Relaxed surfaces of OBiCl2Li (P4/nmm)

Miller indices refer to the conventional cell with roughly a = 3.8 Å, c = 12.8 Å. A slab's termination, or an adsorbate's site, needn't be the most stable one. Unless it was free, the lattice is the bulk crystal's, which may come from another functional.

A (001) slab (2 Bi, 4 Cl, 2 Li and 2 O atoms), relaxed in r2SCAN+rVV10 with the first 2 atoms held:
10
Lattice="3.8432 0 0 0 3.8432 0 0 0 24.546" pbc="T T F"
Bi 2.882 2.882 11.097
Cl 0.961 0.961 12.42
Cl 2.882 2.882 7.164
Bi 0.961 0.961 8.555
O 2.882 0.961 9.825
O 0.961 2.882 9.825
Cl 2.882 2.882 14.754
Li 0.961 0.961 14.943
Li 2.882 2.882 17.117
Cl 0.961 0.961 17.328

A (001) slab (2 Bi, 4 Cl, 2 Li and 2 O atoms), relaxed in r2SCAN+rVV10 with the first 4 atoms held:
10
Lattice="3.8432 0 0 0 3.8432 0 0 0 24.6772" pbc="T T F"
Bi 0.961 0.961 11.066
O 2.882 0.961 12.339
O 0.961 2.882 12.339
Bi 2.882 2.882 13.611
Cl 0.961 0.961 7.31
Li 2.882 2.882 7.311
Cl 2.882 2.882 9.754
Cl 0.961 0.961 14.924
Li 0.961 0.961 17.366
Cl 2.882 2.882 17.367

A (001) slab (4 Bi, 8 Cl, 4 Li and 4 O atoms), relaxed in r2SCAN+rVV10 with the first 11 atoms held:
20
Lattice="3.8432 0 0 0 3.8432 0 0 0 36.9725" pbc="T T F"
Cl 0.961 0.961 12.42
Cl 2.882 2.882 14.76
Li 0.961 0.961 14.933
Li 2.882 2.882 17.143
Cl 0.961 0.961 17.316
Cl 2.882 2.882 19.656
Bi 0.961 0.961 20.979
O 2.882 0.961 22.251
O 0.961 2.882 22.251
Bi 2.882 2.882 23.524
Cl 0.961 0.961 24.846
Cl 2.882 2.882 7.164
Bi 0.961 0.961 8.555
O 2.882 0.961 9.825
O 0.961 2.882 9.825
Bi 2.882 2.882 11.097
Cl 2.882 2.882 27.18
Li 0.961 0.961 27.369
Li 2.882 2.882 29.543
Cl 0.961 0.961 29.754
